Relaxed crystal structures

Gd3BO6 (Cmc21), relaxed in PBE:
{"group": "Cmc2_1", "cell": {"a": 8.893, "b": 11.187, "c": 5.225}, "sites": [["Gd", "8b", 0.191, 0.1099, 0], ["Gd", "4a", 0, 0.3941, 0.0439], ["B", "4a", 0, 0.1933, 0.4472], ["O", "8b", 0.16, 0.5125, 0.2671], ["O", "8b", 0.1366, 0.2546, 0.3269], ["O", "4a", 0, 0.0664, 0.3436], ["O", "4a", 0, 0.2034, 0.7351]]}

Gd2Be2O5 (Cc), relaxed in PBE:
{"group": "Cc", "cell": {"a": 7.388, "b": 7.236, "c": 7.237, "beta": 89.99}, "sites": [["Gd", "4a", 0.24, 0.9718, 0.23], ["Gd", "4a", 0.6959, 0.0281, 0.862], ["Be", "4a", 0.015, 0.2362, 0.0719], ["Be", "4a", 0.9574, 0.7999, 1.013], ["O", "4a", 1.0038, 0.0255, -0.0009], ["O", "4a", 0.2434, 0.2839, 1.0796], ["O", "4a", -0.0315, 0.2596, 0.2935], ["O", "4a", 0.9016, 0.3879, 0.9605], ["O", "4a", 0.1047, 0.6864, 0.1342]]}
